Relaxed surfaces of Ti9N10 (Cmmm)

Miller indices refer to the conventional cell with roughly a = 4.2 Å, b = 21.1 Å, c = 4.2 Å. A slab's termination, or an adsorbate's site, needn't be the most stable one. Unless it was free, the lattice is the bulk crystal's, which may come from another functional.

A (010) slab (10 N and 9 Ti atoms), relaxed in r2SCAN:
19
Lattice="4.1862 0 0 0 4.1885 0 0 0 23.1844" pbc="T T F"
N 2.093 0 7.312
N 0 2.094 7.312
Ti 0 0 7.436
Ti 2.093 2.094 7.511
N 0 0 9.332
N 2.093 2.094 9.478
Ti 2.093 0 9.671
Ti 0 2.094 9.67
N 2.093 0 11.592
N 0 2.094 11.592
Ti 2.093 2.094 11.592
Ti 2.093 0 13.514
Ti 0 2.094 13.514
N 2.093 2.094 13.706
N 0 0 13.852
Ti 0 0 15.749
Ti 2.093 2.094 15.673
N 2.093 0 15.873
N 0 2.094 15.872

A (001) slab (30 N and 27 Ti atoms), relaxed in r2SCAN with the first 19 atoms held:
57
Lattice="4.1885 0 0 -2.0943 10.6145 0 0 0 25.1654" pbc="T T F"
N 2.094 0 11.536
Ti 2.094 1.947 11.536
N 0 2.207 11.536
Ti 0 4.234 11.536
N 2.094 4.226 11.536
N 0 6.388 11.536
Ti 2.094 6.381 11.536
N 2.094 8.407 11.536
Ti 0 8.668 11.536
N 0 0 13.629
Ti 2.094 0 13.629
Ti 0 1.936 13.629
N 2.094 2.083 13.629
N 0 4.242 13.629
Ti 2.094 4.213 13.629
Ti 0 6.401 13.629
N 2.094 6.372 13.629
N 0 8.531 13.629
Ti 2.094 8.678 13.629
N 2.094 4.262 7.333
N 0 6.352 7.333
N 2.094 0 7.353
Ti 2.094 1.895 7.41
N 0 2.265 7.38
N 2.094 8.35 7.38
Ti 0 8.72 7.41
Ti 0 4.198 7.459
Ti 2.094 6.417 7.459
Ti 0 1.928 9.448
N 2.094 2.072 9.413
N 0 4.242 9.428
Ti 2.094 4.188 9.447
Ti 0 6.426 9.447
N 2.094 6.373 9.428
N 0 8.542 9.413
Ti 2.094 8.686 9.448
N 0 0 9.47
Ti 2.094 0 9.458
N 2.094 0 15.749
Ti 2.094 1.995 15.708
N 0 2.176 15.747
N 2.094 4.206 15.74
Ti 0 4.279 15.707
Ti 2.094 6.335 15.707
N 0 6.408 15.74
N 2.094 8.438 15.747
Ti 0 8.62 15.708
Ti 2.094 0 17.666
Ti 0 2.021 17.685
Ti 2.094 4.202 17.708
Ti 0 6.413 17.708
Ti 2.094 8.593 17.685
N 2.094 2.104 17.827
N 0 8.51 17.827
N 0 4.23 17.867
N 2.094 6.384 17.867
N 0 0 18.022
